Relaxed crystal structures

AgPbOBr (P4/nmm), relaxed in r2SCAN+rVV10:
{"group": "P4/nmm", "origin": 2, "cell": {"a": 3.914, "c": 13.802}, "sites": [["Ag", "2c", 0.25, 0.25, 0.4229], ["Pb", "2c", 0.25, 0.25, 0.9119], ["O", "2a", 0.75, 0.25, 0], ["Br", "2c", 0.25, 0.25, 0.6248]]}

Ta2O4IBr (Amm2), relaxed in r2SCAN+rVV10:
{"group": "Amm2", "cell": {"a": 3.738, "b": 3.829, "c": 20.185}, "sites": [["Ta", "2a", 0, 0, 0.0702], ["Ta", "2b", 0.5, 0, 0.931], ["O", "2a", 0, 0, 0.5769], ["O", "2b", 0.5, 0, 0.4217], ["O", "2a", 0, 0, 0.9683], ["O", "2b", 0.5, 0, 0.0327], ["I", "2b", 0.5, 0, 0.1824], ["Br", "2a", 0, 0, 0.829]]}

Ti2TaO6Br (Cmcm), relaxed in r2SCAN+rVV10:
{"group": "Cmcm", "cell": {"a": 3.802, "b": 38.806, "c": 3.714}, "sites": [["Ti", "4c", 0, 0.0316, 0.25], ["Ti", "4c", 0, 0.5925, 0.25], ["Ta", "4c", 0, 0.3386, 0.25], ["O", "4c", 0, 0.9796, 0.25], ["O", "4c", 0, 0.5417, 0.25], ["O", "4c", 0, 0.0822, 0.25], ["O", "4c", 0, 0.3935, 0.25], ["O", "4c", 0, 0.6428, 0.25], ["O", "4c", 0, 0.8339, 0.25], ["Br", "4c", 0, 0.7147, 0.25]]}

Hf2TaO6Br (Cmcm), relaxed in r2SCAN+rVV10:
{"group": "Cmcm", "cell": {"a": 3.876, "b": 41.114, "c": 3.877}, "sites": [["Hf", "4c", 0, 0.0331, 0.25], ["Ta", "4c", 0, 0.599, 0.25], ["Hf", "4c", 0, 0.3314, 0.25], ["O", "4c", 0, 0.9809, 0.25], ["O", "4c", 0, 0.5469, 0.25], ["O", "4c", 0, 0.0862, 0.25], ["O", "4c", 0, 0.3983, 0.25], ["O", "4c", 0, 0.6446, 0.25], ["O", "4c", 0, 0.8401, 0.25], ["Br", "4c", 0, 0.7166, 0.25]]}

Hf2TaO6Br (Cmcm), relaxed in r2SCAN+rVV10:
{"group": "Cmcm", "cell": {"a": 3.885, "b": 41.829, "c": 3.818}, "sites": [["Ta", "4c", 0, 0.0328, 0.25], ["Hf", "4c", 0, 0.5986, 0.25], ["Hf", "4c", 0, 0.3307, 0.25], ["O", "4c", 0, 0.9805, 0.25], ["O", "4c", 0, 0.5344, 0.25], ["O", "4c", 0, 0.0779, 0.25], ["O", "4c", 0, 0.4107, 0.25], ["O", "4c", 0, 0.6449, 0.25], ["O", "4c", 0, 0.8406, 0.25], ["Br", "4c", 0, 0.7169, 0.25]]}

Hf2NbO6Br (Cmcm), relaxed in r2SCAN+rVV10:
{"group": "Cmcm", "cell": {"a": 3.879, "b": 41.077, "c": 3.879}, "sites": [["Hf", "4c", 0, 0.0331, 0.25], ["Nb", "4c", 0, 0.5992, 0.25], ["Hf", "4c", 0, 0.3314, 0.25], ["O", "4c", 0, 0.9808, 0.25], ["O", "4c", 0, 0.5468, 0.25], ["O", "4c", 0, 0.0861, 0.25], ["O", "4c", 0, 0.3973, 0.25], ["O", "4c", 0, 0.6448, 0.25], ["O", "4c", 0, 0.8399, 0.25], ["Br", "4c", 0, 0.7166, 0.25]]}

Hf2NbO6Br (Ama2), relaxed in r2SCAN+rVV10:
{"group": "Ama2", "cell": {"a": 3.838, "b": 40.814, "c": 3.94}, "sites": [["Hf", "4b", 0.25, 0.0338, 0], ["Hf", "4b", 0.25, 0.5996, -0.0006], ["Nb", "4b", 0.25, 0.3324, 0.0452], ["O", "4b", 0.25, 0.9806, 0.0001], ["O", "4b", 0.25, 0.5469, 0.0001], ["O", "4b", 0.25, 0.0862, 0.0002], ["O", "4b", 0.25, 0.3843, 0.0068], ["O", "4b", 0.25, 0.6508, 0.0009], ["O", "4b", 0.25, 0.8295, 0.9976], ["Br", "4b", 0.25, 0.718, -0.0004]]}

Hf2NbO6Br (Pm), relaxed in r2SCAN+rVV10:
{"group": "Pm", "cell": {"a": 3.906, "b": 3.853, "c": 20.591, "beta": 96.13}, "sites": [["Hf", "1a", 0.0335, 0, 0.0669], ["Hf", "1a", 0.6068, 0, 0.1997], ["Hf", "1b", 1.02, 0.5, 0.9339], ["Hf", "1a", 0.3688, 0, 0.6626], ["Nb", "1b", 0.724, 0.5, 0.3349], ["Nb", "1b", 0.4461, 0.5, 0.8021], ["O", "1b", -0.0109, 0.5, 0.0376], ["O", "1a", 0.5466, 0, 0.094], ["O", "1a", 0.0914, 0, 0.1715], ["O", "1b", 0.6305, 0.5, 0.2312], ["O", "1a", 0.6657, 0, 0.3011], ["O", "1b", 0.1856, 0.5, 0.341], ["O", "1a", 1.0654, 0, 0.9625], ["O", "1b", 0.5071, 0.5, 0.9063], ["O", "1b", 0.9619, 0.5, 0.8278], ["O", "1a", 0.4442, 0, 0.7941], ["O", "1b", 0.3951, 0.5, 0.7104], ["O", "1a", 0.8774, 0, 0.678], ["Br", "1a", 0.7389, 0, 0.435], ["Br", "1b", 0.3142, 0.5, 0.5656]]}

Hf2NbO6Br (P1), relaxed in r2SCAN+rVV10:
{"group": "P1", "cell": {"a": 3.877, "b": 3.849, "c": 20.603, "alpha": 88.7, "beta": 96.46, "gamma": 90.22}, "sites": [["Hf", "1a", 0.0335, 0, 0.0669], ["Hf", "1a", 0.6099, 0.1272, 0.1975], ["Hf", "1a", 0.0464, 0.5139, 0.9342], ["Hf", "1a", 0.3854, 0.0744, 0.6615], ["Nb", "1a", 0.7241, 0.61, 0.333], ["Nb", "1a", 0.4678, 0.5862, 0.8014], ["O", "1a", 0.973, 0.4993, 0.0356], ["O", "1a", 0.5476, 0.95, 0.0974], ["O", "1a", 0.092, 0.1693, 0.1666], ["O", "1a", 0.6366, 0.6255, 0.2304], ["O", "1a", 0.6657, 0.1148, 0.2986], ["O", "1a", 0.192, 0.6105, 0.3401], ["O", "1a", 0.1055, 0.0101, 0.9644], ["O", "1a", 0.5326, 0.5168, 0.9053], ["O", "1a", 0.9852, 0.5616, 0.828], ["O", "1a", 0.4665, 0.0647, 0.7935], ["O", "1a", 0.4134, 0.5662, 0.7097], ["O", "1a", 0.8954, 0.0682, 0.6784], ["Br", "1a", 0.7468, 0.0985, 0.433], ["Br", "1a", 0.3274, 0.5833, 0.5645]]}

ScTa2O6Br (Cmcm), relaxed in r2SCAN+rVV10:
{"group": "Cmcm", "cell": {"a": 3.87, "b": 40.729, "c": 3.801}, "sites": [["Ta", "4c", 0, 0.0342, 0.25], ["Sc", "4c", 0, 0.6014, 0.25], ["Ta", "4c", 0, 0.3336, 0.25], ["O", "4c", 0, 0.9796, 0.25], ["O", "4c", 0, 0.5365, 0.25], ["O", "4c", 0, 0.0798, 0.25], ["O", "4c", 0, 0.3854, 0.25], ["O", "4c", 0, 0.6499, 0.25], ["O", "4c", 0, 0.8304, 0.25], ["Br", "4c", 0, 0.7172, 0.25]]}
